Relaxed structures: Fd-3m Ge(110) on R-3m RbHoSe2(0001)

4 cells of Ge(110) on 6 of RbHoSe2(0001), with [1-10] along [11-20]; the film is strained by +4.4% and −4.1% in the plane and +0.5% along its normal. The learned potential PET-MAD placed the film on the substrate, for up to three pairs of terminations. DFT then relaxed up to 6 Å on each side of the interface, with the rest of the substrate held and the rest of the film rigid, and the same atoms of each slab alone.

The interface (Ge88H8Ho18Rb18Se36), relaxed in r2SCAN+rVV10:
168
Lattice="-2.0881 3.6167 0 -18.7928 -10.85 0 0 0 61.44" pbc="T T F"
Rb -16.722 -7.248 6.876
Rb -10.458 -3.631 6.876
Rb -4.193 -0.014 6.876
Se -18.805 -8.447 8.998
Se -16.695 -4.817 8.992
Se -12.541 -4.83 8.998
Se -10.431 -1.201 8.992
Se -6.276 -1.213 8.998
Se -4.167 2.416 8.992
Ho -16.724 -9.656 10.567
Ho -14.604 -6.023 10.558
Ho -10.46 -6.039 10.567
Ho -8.34 -2.407 10.558
Ho -4.196 -2.423 10.567
Ho -2.076 1.21 10.558
Se -16.705 -7.233 12.141
Se -12.528 -7.233 12.141
Se -10.441 -3.617 12.141
Se -6.264 -3.617 12.141
Se -4.176 0 12.141
Se 0 0 12.141
Rb -18.793 -8.439 14.539
Rb -14.617 -8.439 14.539
Rb -12.528 -4.822 14.539
Rb -8.352 -4.822 14.539
Rb -6.264 -1.206 14.539
Rb -2.088 -1.206 14.539
Se -16.705 -9.644 16.936
Se -14.617 -6.028 16.936
Se -10.44 -6.028 16.936
Se -8.352 -2.411 16.936
Se -4.176 -2.411 16.936
Se -2.088 1.206 16.936
Ho -16.705 -7.233 18.488
Ho -12.528 -7.233 18.488
Ho -10.441 -3.617 18.488
Ho -6.264 -3.617 18.488
Ho -4.176 0 18.488
Ho 0 0 18.488
Se -18.793 -8.439 20.04
Se -14.617 -8.439 20.04
Se -12.528 -4.822 20.04
Se -8.352 -4.822 20.04
Se -6.264 -1.206 20.04
Se -2.088 -1.206 20.04
Rb -16.705 -9.645 22.437
Rb -14.617 -6.028 22.437
Rb -10.441 -6.028 22.437
Rb -8.352 -2.411 22.437
Rb -4.176 -2.411 22.437
Rb -2.088 1.206 22.437
Se -16.71 -7.236 24.803
Se -12.494 -7.213 24.841
Se -10.446 -3.619 24.845
Se -6.263 -3.615 24.81
Se -4.183 -0.003 24.817
Se -0.012 -0.006 24.793
Ho -18.827 -8.458 26.366
Ho -14.597 -8.427 26.365
Ho -8.336 -4.812 26.404
Ho -6.281 -1.214 26.385
Ho -2.081 -1.201 26.387
Ho -12.532 -4.823 26.454
Se -16.729 -9.657 27.852
Se -14.63 -6.035 27.901
Se -8.333 -2.399 27.915
Se -4.193 -2.42 27.899
Se -2.097 1.201 27.908
Se -10.419 -6.015 27.974
Rb -16.77 -7.27 30.056
Rb -10.316 -3.545 30.226
Rb -4.235 -0.032 30.152
Ge -11.542 -6.653 32.815
Ge -6.869 -3.962 32.783
Ge -2.084 -1.201 32.899
Ge -16.175 -9.336 32.958
Ge -6.886 -1.561 33.542
Ge -11.585 -4.266 33.639
Ge -2.113 1.194 33.614
Ge -16.201 -6.941 33.704
Ge -7.742 -4.463 35.133
Ge -3.085 -1.777 35.149
Ge -17.148 -9.897 35.196
Ge -12.397 -7.156 35.156
Ge -9.988 -3.349 35.213
Ge -5.329 -0.662 35.188
Ge -19.372 -8.771 35.252
Ge -14.629 -6.033 35.267
Ge -15.971 -9.218 37.239
Ge -11.262 -6.498 37.233
Ge -6.59 -3.8 37.213
Ge -1.909 -1.099 37.212
Ge -15.853 -6.739 37.275
Ge -11.146 -4.02 37.272
Ge -6.468 -1.319 37.268
Ge -1.785 1.384 37.276
Ge -17.155 -9.9 39.274
Ge -19.347 -8.755 39.273
Ge -12.457 -7.188 39.274
Ge -14.649 -6.043 39.273
Ge -7.759 -4.475 39.274
Ge -9.951 -3.33 39.273
Ge -3.061 -1.763 39.274
Ge -5.253 -0.618 39.273
Ge -15.954 -9.207 41.285
Ge -15.85 -6.736 41.285
Ge -11.256 -6.495 41.285
Ge -11.152 -4.023 41.285
Ge -6.558 -3.782 41.285
Ge -6.454 -1.311 41.285
Ge -1.86 -1.07 41.285
Ge -1.756 1.402 41.285
Ge -17.155 -9.9 43.297
Ge -19.347 -8.755 43.296
Ge -12.457 -7.188 43.297
Ge -14.649 -6.043 43.296
Ge -7.759 -4.475 43.297
Ge -9.951 -3.33 43.296
Ge -3.061 -1.763 43.297
Ge -5.253 -0.618 43.296
Ge -15.954 -9.207 45.308
Ge -15.85 -6.736 45.308
Ge -11.256 -6.495 45.308
Ge -11.152 -4.023 45.308
Ge -6.558 -3.782 45.308
Ge -6.454 -1.311 45.308
Ge -1.86 -1.07 45.308
Ge -1.756 1.402 45.308
Ge -17.155 -9.9 47.32
Ge -19.347 -8.755 47.319
Ge -12.457 -7.188 47.32
Ge -14.649 -6.043 47.319
Ge -7.759 -4.475 47.32
Ge -9.951 -3.33 47.319
Ge -3.061 -1.763 47.32
Ge -5.253 -0.618 47.319
Ge -15.844 -6.738 49.335
Ge -18.04 -5.594 49.334
Ge -11.146 -4.025 49.335
Ge -13.342 -2.882 49.334
Ge -6.448 -1.313 49.335
Ge -8.644 -0.169 49.334
Ge -1.75 1.4 49.335
Ge -3.946 2.543 49.334
Ge -19.346 -8.763 51.354
Ge -19.233 -6.286 51.352
Ge -14.648 -6.051 51.354
Ge -14.535 -3.574 51.352
Ge -9.95 -3.338 51.354
Ge -9.837 -0.861 51.352
Ge -5.251 -0.626 51.354
Ge -5.139 1.851 51.352
Ge -15.848 -6.746 53.357
Ge -18.026 -5.593 53.352
Ge -11.15 -4.034 53.357
Ge -13.328 -2.88 53.352
Ge -6.452 -1.321 53.357
Ge -8.63 -0.168 53.352
Ge -1.754 1.391 53.357
Ge -3.932 2.545 53.352
H -19.721 -8.986 54.57
H -15.022 -6.273 54.57
H -18.85 -6.066 54.566
H -10.324 -3.561 54.57
H -14.151 -3.353 54.566
H -5.626 -0.848 54.57
H -9.453 -0.641 54.566
H -4.755 2.072 54.566

The strained slab of Fd-3m Ge(110) alone (Ge88H8), relaxed in r2SCAN+rVV10:
96
Lattice="-2.0881 3.6167 0 -18.7928 -10.85 0 0 0 35.84" pbc="T T F"
Ge -16.238 -9.367 7.095
Ge -6.91 -3.988 7.09
Ge -10.84 -3.839 7.092
Ge -2.142 -1.228 7.087
Ge -2.164 1.17 7.84
Ge -16.262 -6.969 7.855
Ge -10.81 -6.234 7.872
Ge -6.935 -1.593 7.859
Ge -17.161 -9.902 9.393
Ge -19.387 -8.776 9.445
Ge -12.446 -7.179 9.413
Ge -14.655 -6.043 9.417
Ge -7.756 -4.467 9.417
Ge -9.998 -3.351 9.421
Ge -3.089 -1.778 9.372
Ge -5.319 -0.654 9.418
Ge -15.992 -9.227 11.443
Ge -1.92 -1.103 11.436
Ge -15.87 -6.746 11.465
Ge -11.277 -6.503 11.478
Ge -11.163 -4.027 11.465
Ge -6.594 -3.8 11.467
Ge -6.479 -1.323 11.483
Ge -1.797 1.379 11.482
Ge -17.178 -9.912 13.488
Ge -19.37 -8.767 13.487
Ge -12.479 -7.199 13.488
Ge -14.671 -6.054 13.487
Ge -7.781 -4.487 13.488
Ge -9.973 -3.342 13.487
Ge -3.083 -1.774 13.488
Ge -5.275 -0.629 13.487
Ge -15.976 -9.219 15.498
Ge -15.873 -6.747 15.499
Ge -11.278 -6.507 15.498
Ge -11.174 -4.035 15.499
Ge -6.58 -3.794 15.498
Ge -6.476 -1.322 15.499
Ge -1.882 -1.082 15.498
Ge -1.778 1.39 15.499
Ge -17.178 -9.912 17.511
Ge -19.37 -8.767 17.51
Ge -12.479 -7.199 17.511
Ge -14.671 -6.054 17.51
Ge -7.781 -4.487 17.511
Ge -9.973 -3.342 17.51
Ge -3.083 -1.774 17.511
Ge -5.275 -0.629 17.51
Ge -15.976 -9.219 19.521
Ge -15.873 -6.747 19.522
Ge -11.278 -6.507 19.521
Ge -11.174 -4.035 19.522
Ge -6.58 -3.794 19.521
Ge -6.476 -1.322 19.522
Ge -1.882 -1.082 19.521
Ge -1.778 1.39 19.522
Ge -17.178 -9.912 21.533
Ge -19.37 -8.767 21.533
Ge -12.479 -7.199 21.533
Ge -14.671 -6.054 21.533
Ge -7.781 -4.487 21.533
Ge -9.973 -3.342 21.533
Ge -3.083 -1.774 21.533
Ge -5.275 -0.629 21.533
Ge -15.975 -9.223 23.547
Ge -15.867 -6.749 23.549
Ge -11.276 -6.51 23.547
Ge -11.168 -4.037 23.549
Ge -6.578 -3.798 23.547
Ge -6.47 -1.324 23.549
Ge -1.88 -1.085 23.547
Ge -1.772 1.388 23.549
Ge -19.368 -8.775 25.567
Ge -19.256 -6.298 25.565
Ge -14.67 -6.063 25.567
Ge -14.557 -3.586 25.565
Ge -9.972 -3.35 25.567
Ge -9.859 -0.873 25.565
Ge -5.274 -0.638 25.567
Ge -5.161 1.839 25.565
Ge -15.871 -6.758 27.571
Ge -18.049 -5.605 27.566
Ge -11.172 -4.045 27.571
Ge -13.35 -2.892 27.566
Ge -6.474 -1.333 27.571
Ge -8.652 -0.18 27.566
Ge -1.776 1.38 27.571
Ge -3.954 2.533 27.566
H -19.743 -8.998 28.783
H -15.045 -6.285 28.783
H -18.872 -6.078 28.779
H -10.346 -3.573 28.783
H -14.174 -3.365 28.779
H -5.648 -0.86 28.783
H -9.476 -0.653 28.779
H -4.777 2.06 28.779
